Relaxed surfaces of MnNb35N18 (Cm)

Miller indices refer to the conventional cell with roughly a = 15.9 Å, b = 9.2 Å, c = 9.9 Å, beta = 90.0°. A slab's termination, or an adsorbate's site, needn't be the most stable one. Unless it was free, the lattice is the bulk crystal's, which may come from another functional.

A (001) slab (2 Mn, 36 N and 70 Nb atoms, net moment 2.3 μB), relaxed in r2SCAN with the first 57 atoms held:
108
Lattice="9.1732 0 0 4.5723 7.9524 0 0 0 34.6511" pbc="T T F"
N 9.173 5.307 12.35
N 0.001 0 12.357
N 4.592 2.657 12.36
Nb 3.066 1.774 13.596
Nb 6.125 1.773 13.595
Nb 9.177 1.777 13.587
Nb 4.59 4.426 13.595
Nb 7.649 4.425 13.596
Nb 10.71 4.422 13.577
Nb 6.115 7.07 13.587
Nb 9.172 7.08 13.577
Nb 12.225 7.073 13.592
N 3.072 0.002 14.837
N 6.126 0.009 14.84
N 7.658 2.644 14.849
N 1.533 2.662 14.837
N 3.061 5.306 14.84
N 6.11 5.321 14.849
Nb 1.558 0.901 16.091
Nb 4.601 0.888 16.092
Nb 7.65 0.876 16.126
Nb 3.063 3.546 16.092
Nb 6.117 3.539 16.085
Nb 9.179 3.534 16.098
Nb 4.573 6.195 16.126
Nb 7.639 6.196 16.098
Nb 10.692 6.186 16.069
N 0.018 0.01 17.324
N 4.599 2.661 17.327
N 9.182 5.312 17.332
Mn 12.216 7.068 18.536
Nb 3.065 1.774 18.554
Nb 6.134 1.757 18.555
Nb 9.177 1.758 18.558
Nb 4.581 4.442 18.555
Nb 7.649 4.425 18.556
Nb 10.73 4.435 18.567
Nb 6.098 7.08 18.558
Nb 9.193 7.092 18.567
N 3.063 0.005 19.805
N 6.131 0.018 19.806
N 1.531 2.653 19.805
N 7.657 2.655 19.806
N 3.071 5.306 19.806
N 6.118 5.315 19.806
Nb 10.702 6.192 21.025
Nb 1.531 0.886 21.054
Nb 4.582 0.889 21.069
Nb 7.631 0.876 21.057
Nb 3.054 3.529 21.069
Nb 6.128 3.546 21.055
Nb 9.176 3.539 21.057
Nb 4.564 6.179 21.057
Nb 7.642 6.191 21.057
N 0.009 0.005 22.294
N 4.601 2.662 22.297
N 9.181 5.312 22.287
N 4.607 2.666 7.672
N 9.248 5.35 7.717
Nb 3.09 1.787 8.609
Nb 6.107 1.766 8.603
Nb 4.575 4.414 8.603
Nb 9.19 1.752 8.71
Nb 7.683 4.445 8.66
Nb 10.678 4.389 8.692
Nb 6.099 7.094 8.71
Nb 9.127 7.069 8.692
Mn 12.393 7.17 8.748
N 12.216 5.324 9.83
N 10.705 7.937 9.83
N 3.038 0.008 9.906
N 1.521 2.63 9.906
N 7.643 2.643 9.881
N 6.101 5.308 9.881
Nb 1.498 0.867 11.12
Nb 4.572 0.902 11.101
Nb 7.617 0.868 11.118
Nb 3.061 3.514 11.101
Nb 6.11 3.535 11.097
Nb 9.164 3.544 11.121
Nb 4.549 6.171 11.118
Nb 7.64 6.178 11.121
Nb 10.685 6.182 11.086
Nb 6.124 1.788 23.543
Nb 9.19 1.775 23.527
Nb 4.603 4.417 23.543
Nb 7.67 4.438 23.53
Nb 10.713 4.437 23.509
Nb 6.12 7.082 23.527
Nb 9.186 7.076 23.509
Nb 12.246 7.085 23.545
Nb 3.091 1.788 23.556
N 3.083 0.003 24.76
N 6.132 0.011 24.764
N 1.54 2.671 24.76
N 7.663 2.666 24.764
N 3.066 5.31 24.764
N 6.131 5.315 24.764
Nb 9.191 3.558 25.938
Nb 7.666 6.194 25.938
Nb 10.701 6.191 25.937
Nb 1.53 0.885 26.024
Nb 4.608 0.905 25.962
Nb 7.683 0.886 26.029
Nb 3.081 3.544 25.962
Nb 6.116 3.538 25.961
Nb 4.598 6.219 26.029
N 0.024 0.014 26.98

A (001) slab (2 Mn, 36 N and 70 Nb atoms, net moment 0.7 μB), relaxed in r2SCAN with the first 54 atoms held:
108
Lattice="9.1732 0 0 4.5723 7.9524 0 0 0 33.4557" pbc="T T F"
N 0.009 0.005 12.36
N 4.601 2.662 12.363
N 9.181 5.312 12.353
Nb 3.075 1.779 13.599
Nb 6.134 1.778 13.597
Nb 9.186 1.782 13.59
Nb 4.599 4.431 13.597
Nb 7.658 4.43 13.599
Nb 10.718 4.427 13.579
Nb 6.124 7.075 13.59
Nb 9.18 7.085 13.579
Nb 12.233 7.077 13.595
N 3.081 0.007 14.84
N 6.134 0.014 14.842
N 1.542 2.667 14.84
N 3.07 5.311 14.842
N 7.667 2.649 14.852
N 6.118 5.326 14.852
Nb 1.566 0.906 16.093
Nb 4.61 0.893 16.095
Nb 7.658 0.881 16.129
Nb 6.126 3.544 16.088
Nb 9.187 3.539 16.1
Nb 3.072 3.551 16.095
Nb 4.581 6.2 16.129
Nb 7.648 6.201 16.1
Nb 10.701 6.191 16.072
N 0.026 0.015 17.327
N 4.608 2.666 17.33
N 9.191 5.317 17.335
Mn 12.225 7.073 18.539
Nb 3.074 1.778 18.557
Nb 6.142 1.762 18.558
Nb 9.186 1.763 18.561
Nb 4.589 4.447 18.558
Nb 7.658 4.43 18.558
Nb 10.738 4.439 18.569
Nb 6.107 7.084 18.561
Nb 9.201 7.097 18.569
N 3.072 0.01 19.808
N 6.139 0.023 19.809
N 1.54 2.658 19.808
N 7.666 2.66 19.809
N 3.08 5.311 19.809
N 6.127 5.32 19.809
Nb 10.711 6.197 21.028
Nb 1.54 0.891 21.057
Nb 4.59 0.894 21.072
Nb 7.64 0.881 21.059
Nb 3.063 3.534 21.072
Nb 9.185 3.543 21.06
Nb 6.137 3.551 21.058
Nb 4.572 6.184 21.059
Nb 7.65 6.196 21.06
N 0.016 0.009 7.71
N 4.605 2.664 7.675
N 9.273 5.365 7.716
Nb 3.091 1.788 8.641
Nb 6.089 1.772 8.629
Nb 4.571 4.396 8.629
Nb 7.707 4.459 8.632
Nb 9.19 1.719 8.655
Nb 10.696 4.404 8.709
Nb 6.071 7.11 8.655
Nb 9.15 7.077 8.709
Mn 12.366 7.154 8.73
N 12.235 5.338 9.844
N 10.726 7.946 9.844
N 3.051 0.012 9.91
N 1.532 2.639 9.91
N 7.643 2.653 9.867
N 6.109 5.304 9.867
Nb 1.51 0.874 11.118
Nb 4.578 0.906 11.112
Nb 7.624 0.884 11.123
Nb 3.067 3.518 11.112
Nb 6.116 3.538 11.096
Nb 9.169 3.552 11.109
Nb 4.566 6.168 11.123
Nb 7.649 6.178 11.109
Nb 10.697 6.189 11.089
N 0.019 0.011 22.302
N 4.608 2.666 22.303
N 9.195 5.32 22.294
Nb 3.097 1.792 23.549
Nb 6.134 1.792 23.536
Nb 9.199 1.777 23.529
Nb 4.611 4.424 23.536
Nb 7.68 4.443 23.539
Nb 10.724 4.441 23.519
Nb 6.125 7.089 23.529
Nb 9.196 7.083 23.519
Nb 12.259 7.092 23.547
N 3.09 0.012 24.766
N 6.143 0.02 24.769
N 1.55 2.673 24.766
N 7.672 2.669 24.768
N 3.079 5.316 24.769
N 6.138 5.32 24.768
Nb 1.56 0.902 25.97
Nb 4.618 0.89 25.975
Nb 7.669 0.908 25.975
Nb 9.203 3.545 25.973
Nb 3.074 3.559 25.975
Nb 6.146 3.556 25.974
Nb 4.61 6.196 25.975
Nb 7.661 6.211 25.973
Nb 10.727 6.206 25.973
